Relaxed structures: R-3m PdCoO2(0001) on Fm-3m Rh(111)

1 cell of PdCoO2(0001) on 1 of Rh(111), with [11-20] along [10-1]; the film is strained by −4.8% and −4.8% in the plane and +2.1% along its normal. The learned potential PET-MAD placed the film on the substrate, for up to three pairs of terminations. DFT then relaxed up to 6 Å on each side of the interface, with the rest of the substrate held and the rest of the film rigid, and the same atoms of each slab alone.

The interface (2 Co, 4 O, 2 Pd and 6 Rh atoms), relaxed in r2SCAN+rVV10:
14
Lattice="2.6831 0 0 -1.3416 2.3237 0 0 0 38.4" pbc="T T F"
Rh 1.344 0.774 7.641
Rh 0.001 1.547 9.78
Rh 0.006 0.005 11.943
Rh 1.346 0.779 14.136
Rh 0.003 1.554 16.319
Rh 0.006 0.004 18.468
Pd 1.346 0.782 20.713
O 1.344 0.779 22.808
Co 0.003 0.005 23.822
O 0.003 1.554 24.843
Pd 0.002 1.556 26.847
O 0.003 1.56 28.817
Co 1.344 0.785 29.869
O 0.002 0.012 30.802

The strained slab of R-3m PdCoO2(0001) alone (2 Co, 4 O and 2 Pd atoms), relaxed in r2SCAN+rVV10:
8
Lattice="2.6831 0 0 -1.3416 2.3237 0 0 0 24" pbc="T T F"
Pd 1.355 0.788 6.948
O 1.344 0.779 9.05
Co 0.002 0.004 10.064
O 0.003 1.553 11.088
Pd 0.001 1.551 13.094
O 0.002 1.556 15.064
Co 1.343 0.781 16.116
O 0.001 0.007 17.049

The interface (2 Co, 4 O, 2 Pd and 6 Rh atoms), relaxed in r2SCAN+rVV10:
14
Lattice="2.6831 0 0 -1.3416 2.3237 0 0 0 38.4" pbc="T T F"
Rh 1.344 0.774 7.689
Rh 0.001 1.547 9.828
Rh 0.006 0.005 11.991
Rh 1.345 0.779 14.19
Rh 0.011 1.548 16.367
Rh -0.001 0.006 18.516
O -1.335 2.323 20.559
Co 0.006 1.549 21.582
O 1.348 0.773 22.604
Pd 1.345 0.772 24.605
O 1.342 0.773 26.602
Co 1.341 2.322 27.628
O 0.001 1.549 28.628
Pd 0.015 1.56 30.753

The strained slab of R-3m PdCoO2(0001) alone (2 Co, 4 O and 2 Pd atoms), relaxed in r2SCAN+rVV10:
8
Lattice="2.6831 0 0 -1.3416 2.3237 0 0 0 24" pbc="T T F"
O -1.335 2.32 6.92
Co 0.006 1.546 7.859
O 1.347 0.771 8.915
Pd 1.345 0.769 10.896
O 1.343 0.767 12.9
Co 1.342 2.316 13.925
O 0.001 1.543 14.925
Pd 0.015 1.554 17.05
